Relaxed crystal structures

GeSb2S7 (P63cm), relaxed in r2SCAN+rVV10:
{"group": "P6_3cm", "cell": {"a": 6.692, "c": 13.638}, "sites": [["Ge", "2a", 0, 0, 0], ["Sb", "4b", "1/3", "2/3", 0.066], ["S", "2a", 0, 0, 0.1751], ["S", "6c", 0.311, 0, 0.4493], ["S", "6c", 0.3503, 0, 0.1828]]}

GeSb2S7 (P-1), relaxed in r2SCAN+rVV10:
{"group": "P-1", "cell": {"a": 12.137, "b": 7.822, "c": 11.338, "alpha": 89.32, "beta": 88.4, "gamma": 101.6}, "sites": [["Sb", "2i", 0.0226, 0.3813, 0.6642], ["Sb", "2i", 0.0236, 0.8848, 0.6641], ["Sb", "2i", 0.1366, 0.1706, 0.9507], ["Sb", "2i", 0.1395, 0.6692, 0.9542], ["S", "2i", 0.1205, 0.1652, 0.5575], ["S", "2i", 0.1162, 0.6641, 0.5596], ["S", "2i", 0.1884, 0.4392, 0.7989], ["S", "2i", 0.1895, 0.935, 0.8014], ["S", "2i", 0.9454, 0.11, 0.882], ["S", "2i", 0.9478, 0.6107, 0.8835], ["Ge", "2i", 0.4326, 0.0206, 0.2448], ["Ge", "2i", 0.4391, 0.5229, 0.2658], ["S", "2i", 0.5818, 0.2161, 0.2981], ["S", "2i", 0.2965, 0.1564, 0.1862], ["S", "2i", 0.4909, 0.3522, 0.4064], ["S", "2i", 0.3916, 0.3734, 0.1005], ["S", "2i", 0.2841, 0.6296, 0.3096], ["S", "2i", 0.5833, 0.74, 0.2202], ["S", "2i", 0.3521, 0.8517, 0.3987], ["S", "2i", 0.4941, 0.8627, 0.1035]]}

GeSb2S7 (P-1), relaxed in r2SCAN+rVV10:
{"group": "P-1", "cell": {"a": 8.083, "b": 8.379, "c": 13.398, "alpha": 67.68, "beta": 55.32, "gamma": 53.84}, "sites": [["Sb", "2i", 0.2287, 0.9901, 0.0228], ["Sb", "2i", 0.2237, 0.4924, 0.0022], ["S", "2i", 0.7961, 0.1944, 0.1193], ["S", "2i", 0.7962, 0.6403, 0.1269], ["S", "2i", 0.2459, 0.0937, 0.1723], ["S", "2i", 0.1878, 0.7065, 0.1881], ["Ge", "2i", 0.0979, 0.898, 0.3085], ["S", "2i", 0.2828, 0.7091, 0.4209], ["S", "2i", 0.7099, 0.1003, 0.4098], ["S", "2i", 0.3635, -0.092, 0.4172]]}

GeSb2S7 (P1), relaxed in r2SCAN+rVV10:
{"group": "P1", "cell": {"a": 24.11, "b": 7.316, "c": 11.662, "alpha": 90.32, "beta": 91.02, "gamma": 91.39}, "sites": [["Sb", "1a", 0.0135, 0.125, 0.674], ["Sb", "1a", 0.0135, 0.6253, 0.6742], ["Sb", "1a", 0.0556, 0.381, 0.9773], ["Sb", "1a", 0.0556, 0.8811, 0.9772], ["Sb", "1a", 0.9752, 0.3751, 0.3336], ["Sb", "1a", 0.9755, 0.8747, 0.3336], ["Sb", "1a", 0.917, 0.12, 0.0485], ["Sb", "1a", 0.9174, 0.62, 0.0468], ["S", "1a", 0.0628, 0.3783, 0.5742], ["S", "1a", 0.0631, 0.878, 0.5742], ["S", "1a", 0.0887, 0.132, 0.8315], ["S", "1a", 0.0887, 0.6322, 0.8319], ["S", "1a", 0.962, 0.3718, 0.8947], ["S", "1a", 0.9619, 0.8723, 0.8949], ["S", "1a", 0.9347, 0.1222, 0.4548], ["S", "1a", 0.9343, 0.623, 0.455], ["S", "1a", 0.8907, 0.369, 0.2074], ["S", "1a", 0.891, 0.8684, 0.2073], ["S", "1a", 0.0102, 0.1279, 0.1366], ["S", "1a", 0.0105, 0.6276, 0.1359], ["Sb", "1a", 0.7329, 0.3565, 0.1614], ["Sb", "1a", 0.7357, 0.8469, 0.1596], ["Sb", "1a", 0.6834, 0.0991, 0.4503], ["Sb", "1a", 0.6838, 0.6001, 0.4576], ["Sb", "1a", 0.7684, 0.1086, 0.8238], ["Sb", "1a", 0.767, 0.6071, 0.8219], ["Sb", "1a", 0.8224, 0.3611, 0.5352], ["Sb", "1a", 0.8227, 0.862, 0.5415], ["S", "1a", 0.6892, 0.095, 0.0548], ["S", "1a", 0.6842, 0.5991, 0.0518], ["S", "1a", 0.6537, 0.3482, 0.3025], ["S", "1a", 0.6565, 0.844, 0.3014], ["S", "1a", 0.7779, 0.1068, 0.3796], ["S", "1a", 0.7778, 0.6062, 0.3841], ["S", "1a", 0.8111, 0.3641, 0.9432], ["S", "1a", 0.811, 0.8602, 0.9426], ["S", "1a", 0.8508, 0.1151, 0.6983], ["S", "1a", 0.85, 0.6141, 0.6972], ["S", "1a", 0.7292, 0.3536, 0.6171], ["S", "1a", 0.7282, 0.8561, 0.6189], ["Ge", "1a", 0.1733, -0.1212, 0.2933], ["Ge", "1a", 0.1736, 0.3792, 0.2931], ["Ge", "1a", 0.2725, -0.1162, 0.0614], ["Ge", "1a", 0.2726, 0.3861, 0.0605], ["Ge", "1a", 0.3414, -0.1008, 0.7981], ["Ge", "1a", 0.3424, 0.3973, 0.7974], ["Ge", "1a", 0.2423, -0.1103, 0.5616], ["Ge", "1a", 0.2439, 0.3899, 0.5611], ["S", "1a", 0.1828, 0.3761, 0.1026], ["S", "1a", 0.1827, 0.8739, 0.1032], ["S", "1a", 0.2573, -0.1133, 0.8727], ["S", "1a", 0.2582, 0.3869, 0.8714], ["S", "1a", 0.3319, -0.0994, 0.6081], ["S", "1a", 0.3339, 0.4009, 0.6069], ["S", "1a", 0.2571, -0.1117, 0.3726], ["S", "1a", 0.2576, 0.388, 0.3718], ["S", "1a", 0.1215, 0.1258, 0.3394], ["S", "1a", 0.1215, 0.625, 0.34], ["S", "1a", 0.3182, 0.1388, 0.1288], ["S", "1a", 0.3197, 0.6386, 0.1287], ["S", "1a", 0.3942, 0.1518, 0.848], ["S", "1a", 0.3935, 0.654, 0.8478], ["S", "1a", 0.1961, 0.1383, 0.6236], ["S", "1a", 0.1961, 0.6352, 0.6235], ["S", "1a", 0.4609, 0.1281, 0.5107], ["S", "1a", 0.4083, 0.1876, 0.3762], ["S", "1a", 0.4548, 0.2082, 0.2309], ["S", "1a", 0.4483, -0.0381, 0.1441], ["S", "1a", 0.5527, 0.0222, -0.0607], ["S", "1a", 0.5206, 0.8277, 0.1771], ["S", "1a", 0.5068, 0.6366, 0.3014], ["S", "1a", 0.461, 0.8493, 0.5327], ["S", "1a", 0.5059, 0.4347, 0.9844], ["S", "1a", 0.5442, 0.6051, 0.8695], ["S", "1a", 0.5239, 0.5165, 0.7069], ["S", "1a", 0.5305, 0.7498, 0.4564], ["S", "1a", 0.5905, 0.3771, 0.6464], ["S", "1a", 0.5758, 0.1003, 0.6651], ["S", "1a", 0.6125, 0.0189, 0.8152], ["S", "1a", 0.5648, 0.2548, 1.0369]]}

GeSb2S7 (P21), relaxed in r2SCAN+rVV10:
{"group": "P2_1", "cell": {"a": 24.95, "b": 11.624, "c": 7.319, "beta": 99.32}, "sites": [["Sb", "2a", 0.1357, 0.666, 0.4531], ["Sb", "2a", 0.1343, 0.6651, 0.9433], ["Sb", "2a", 0.1844, 0.9565, 0.2256], ["Sb", "2a", 0.1848, 0.9663, 0.7257], ["Sb", "2a", 0.1017, 0.3278, 0.182], ["Sb", "2a", 0.1016, 0.3258, 0.6802], ["Sb", "2a", 0.0469, 0.0369, 0.4012], ["Sb", "2a", 0.0483, 0.0413, 0.9021], ["S", "2a", 0.1788, 0.5602, 0.221], ["S", "2a", 0.1836, 0.5579, 0.7263], ["S", "2a", 0.2136, 0.8105, 0.4941], ["S", "2a", 0.2126, 0.8104, 0.99], ["S", "2a", 0.0918, 0.882, 0.1756], ["S", "2a", 0.093, 0.8873, 0.676], ["S", "2a", 0.0587, 0.4452, 0.4078], ["S", "2a", 0.0592, 0.4446, 0.9071], ["S", "2a", 0.0207, 0.1981, 0.1366], ["S", "2a", 0.0202, 0.1974, 0.6362], ["S", "2a", 0.1377, 0.1217, 0.4504], ["S", "2a", 0.1403, 0.1241, 0.9529], ["S", "2a", 0.3177, 0.4646, 0.1667], ["S", "2a", 0.3101, 0.5554, 0.401], ["S", "2a", 0.3587, 0.4807, 0.6215], ["S", "2a", 0.3091, 0.3792, 0.7498], ["S", "2a", 0.3227, 0.2098, 0.6914], ["S", "2a", 0.2645, 0.1612, 0.475], ["S", "2a", 0.2913, 0.1871, 0.2249], ["S", "2a", 0.2576, 0.3396, 0.1249], ["Ge", "2a", 0.4163, 0.9081, 0.2013], ["Ge", "2a", 0.4164, 0.9099, 0.702], ["Ge", "2a", 0.4863, 0.1774, 0.2437], ["Ge", "2a", 0.4857, 0.1781, 0.7422], ["S", "2a", 0.4261, 0.7176, 0.2087], ["S", "2a", 0.4258, 0.72, 0.7105], ["S", "2a", 0.4982, 0.9869, 0.2466], ["S", "2a", 0.4983, 0.9883, 0.7474], ["S", "2a", 0.3649, 0.9552, -0.0763], ["S", "2a", 0.3651, 0.954, 0.4224], ["S", "2a", 0.4408, 0.2448, -0.0306], ["S", "2a", 0.4402, 0.2432, 0.466]]}

GeSb2S7 (P1), relaxed in r2SCAN+rVV10:
{"group": "P1", "cell": {"a": 15.087, "b": 7.486, "c": 9.839, "alpha": 78.87, "beta": 108.73, "gamma": 88.2}, "sites": [["Sb", "1a", 0.0707, 0.333, 0.166], ["Sb", "1a", 0.0737, 0.8344, 0.1591], ["Sb", "1a", 0.9332, 0.1765, 0.8293], ["Sb", "1a", 0.9465, 0.6823, 0.8069], ["Sb", "1a", 0.6034, 0.3669, 0.1514], ["Sb", "1a", 0.6056, 0.8664, 0.1518], ["Sb", "1a", 0.7473, 0.0237, 0.4877], ["Sb", "1a", 0.7403, 0.5206, 0.5028], ["Ge", "1a", 0.0823, 0.4952, 0.5202], ["Ge", "1a", 0.0844, 0.9915, 0.5213], ["Ge", "1a", 0.596, 0.2125, 0.7854], ["Ge", "1a", 0.5985, 0.7091, 0.7857], ["S", "1a", 0.9069, 0.3912, 0.9908], ["S", "1a", 0.9074, 0.8833, 0.9915], ["S", "1a", 0.1004, 0.1268, -0.0188], ["S", "1a", 0.1076, 0.6306, -0.0212], ["S", "1a", -0.0076, 0.0582, 0.2867], ["S", "1a", -0.011, 0.5574, 0.287], ["S", "1a", 0.9773, 0.4707, 0.6321], ["S", "1a", 0.9769, 0.9776, 0.6287], ["S", "1a", 0.1778, 0.2255, 0.5703], ["S", "1a", 0.1795, 0.7223, 0.5742], ["S", "1a", 0.77, 0.318, 0.3164], ["S", "1a", 0.7722, 0.8125, 0.3193], ["S", "1a", 0.5803, 0.0728, 0.3378], ["S", "1a", 0.5768, 0.5725, 0.3403], ["S", "1a", 0.6827, 0.1473, 1.023], ["S", "1a", 0.6853, 0.6439, 1.0227], ["S", "1a", 0.7079, 0.2254, 0.6861], ["S", "1a", 0.7101, 0.7278, 0.6854], ["S", "1a", 0.5013, 0.4837, 0.726], ["S", "1a", 0.5032, 0.9806, 0.7256], ["S", "1a", 0.3027, 0.1408, 0.3152], ["S", "1a", 0.3624, 0.3161, 0.1887], ["S", "1a", 0.3009, 0.3358, -0.0331], ["S", "1a", 0.3793, 0.1607, 0.9041], ["S", "1a", 0.3102, 0.9273, 0.8938], ["S", "1a", 0.3789, 0.7416, 0.0828], ["S", "1a", 0.3105, 0.7334, 0.2364], ["S", "1a", 0.3759, 0.8849, 0.3835]]}

GeSb2S7 (P1), relaxed in r2SCAN+rVV10:
{"group": "P1", "cell": {"a": 24.501, "b": 7.308, "c": 11.591, "alpha": 90.36, "beta": 91.49, "gamma": 90.54}, "sites": [["Sb", "1a", 0.0135, 0.125, 0.674], ["Sb", "1a", 0.0135, 0.6251, 0.6742], ["Sb", "1a", 0.0614, 0.3776, 0.9753], ["Sb", "1a", 0.0614, 0.8778, 0.9753], ["Sb", "1a", 0.9774, 0.3764, 0.3362], ["Sb", "1a", 0.9777, 0.8759, 0.3363], ["Sb", "1a", 0.9244, 0.1235, 0.0462], ["Sb", "1a", 0.9247, 0.6236, 0.0447], ["S", "1a", 0.0602, 0.3757, 0.5698], ["S", "1a", 0.0602, 0.8754, 0.5698], ["S", "1a", 0.0915, 0.1274, 0.8255], ["S", "1a", 0.0915, 0.6275, 0.826], ["S", "1a", 0.9688, 0.3734, 0.8922], ["S", "1a", 0.9688, 0.874, 0.8924], ["S", "1a", 0.9354, 0.1256, 0.4539], ["S", "1a", 0.9348, 0.6261, 0.4541], ["S", "1a", 0.896, 0.3743, 0.2026], ["S", "1a", 0.8962, 0.8735, 0.2026], ["S", "1a", 0.0163, 0.1275, 0.137], ["S", "1a", 0.0166, 0.6273, 0.136], ["Sb", "1a", 0.74, 0.3702, 0.1615], ["Sb", "1a", 0.7409, 0.8581, 0.1616], ["Sb", "1a", 0.6906, 0.1149, 0.4487], ["Sb", "1a", 0.6898, 0.6146, 0.4604], ["Sb", "1a", 0.7748, 0.1195, 0.8266], ["Sb", "1a", 0.7738, 0.6196, 0.8243], ["Sb", "1a", 0.8279, 0.3709, 0.5412], ["Sb", "1a", 0.8272, 0.871, 0.5394], ["S", "1a", 0.6975, 0.1105, 0.0527], ["S", "1a", 0.6911, 0.6125, 0.0497], ["S", "1a", 0.6612, 0.365, 0.3007], ["S", "1a", 0.6619, 0.8603, 0.3018], ["S", "1a", 0.7836, 0.1179, 0.3789], ["S", "1a", 0.782, 0.6165, 0.386], ["S", "1a", 0.8173, 0.3738, 0.9459], ["S", "1a", 0.8176, 0.8699, 0.9463], ["S", "1a", 0.8558, 0.1217, 0.7005], ["S", "1a", 0.8555, 0.6235, 0.6997], ["S", "1a", 0.7359, 0.3671, 0.6205], ["S", "1a", 0.7349, 0.8694, 0.6188], ["Ge", "1a", 0.1787, 0.1318, 0.3219], ["Ge", "1a", 0.1786, 0.6316, 0.322], ["Ge", "1a", 0.2728, 0.1358, 0.5616], ["Ge", "1a", 0.2723, 0.6352, 0.5622], ["Ge", "1a", 0.3438, 0.1398, 0.8288], ["Ge", "1a", 0.3433, 0.6417, 0.8291], ["Ge", "1a", 0.2505, 0.1353, 0.0605], ["Ge", "1a", 0.2503, 0.6348, 0.0606], ["S", "1a", 0.1845, 0.1329, 0.5134], ["S", "1a", 0.1841, 0.6321, 0.5135], ["S", "1a", 0.2602, 0.1364, 0.7512], ["S", "1a", 0.2596, 0.6393, 0.7517], ["S", "1a", 0.3385, 0.1418, 0.0208], ["S", "1a", 0.3382, 0.6391, 0.0209], ["S", "1a", 0.2621, 0.1348, 0.2514], ["S", "1a", 0.262, 0.6352, 0.2515], ["S", "1a", 0.1282, 0.3794, 0.2659], ["S", "1a", 0.1283, 0.8796, 0.266], ["S", "1a", 0.3185, 0.3872, 0.4974], ["S", "1a", 0.318, 0.8854, 0.4974], ["S", "1a", 0.3926, 0.3928, 0.7775], ["S", "1a", 0.3949, 0.8915, 0.7824], ["S", "1a", 0.2052, 0.3827, -0.0115], ["S", "1a", 0.2055, 0.8832, -0.0118], ["S", "1a", 0.4642, 0.0504, 0.4916], ["S", "1a", 0.4179, 0.123, 0.3486], ["S", "1a", 0.4672, 0.1328, 0.2086], ["S", "1a", 0.458, 0.892, 0.1167], ["S", "1a", 0.572, -0.0537, 0.9342], ["S", "1a", 0.5256, 0.7372, 0.1545], ["S", "1a", 0.5049, 0.5531, 0.2787], ["S", "1a", 0.4602, 0.7712, 0.5115], ["S", "1a", 0.5043, 0.3283, 0.9573], ["S", "1a", 0.5331, 0.5237, 0.8472], ["S", "1a", 0.5246, 0.4257, 0.6818], ["S", "1a", 0.5276, 0.6584, 0.4369], ["S", "1a", 0.5948, 0.2994, 0.6324], ["S", "1a", 0.585, 0.02, 0.6536], ["S", "1a", 0.6264, -0.0515, 0.8025], ["S", "1a", 0.5725, 0.1952, 0.0183]]}

GeSb2S7 (P-421m), relaxed in r2SCAN+rVV10:
{"group": "P-42_1m", "cell": {"a": 9.588, "c": 6.231}, "sites": [["Ge", "2a", 0, 0, 0], ["Sb", "4e", 0.1504, 0.3496, 0.9577], ["S", "2c", 0, 0.5, 0.7448], ["S", "4e", 0.1606, 0.3394, 0.313], ["S", "8f", 0.1082, 0.1352, 0.7625]]}

GeSb2S7 (P-1), relaxed in r2SCAN+rVV10:
{"group": "P-1", "cell": {"a": 7.018, "b": 7.284, "c": 10.398, "alpha": 104.63, "beta": 91.44, "gamma": 92.21}, "sites": [["Ge", "2i", 0.1311, 0.1702, 0.3284], ["Sb", "2i", 0.0502, 0.3067, 0.6689], ["Sb", "2i", 0.25, 0.8973, 0.9127], ["S", "2i", 0.0576, 0.2844, 0.1535], ["S", "2i", 0.1465, 0.9624, 0.634], ["S", "2i", 0.2094, 0.764, 0.1147], ["S", "2i", 0.2622, 0.3863, 0.4975], ["S", "2i", 0.3108, 0.3975, 0.8429], ["S", "2i", 0.3579, 0.9588, 0.2655], ["S", "2i", 0.4442, 0.6288, 0.8008]]}
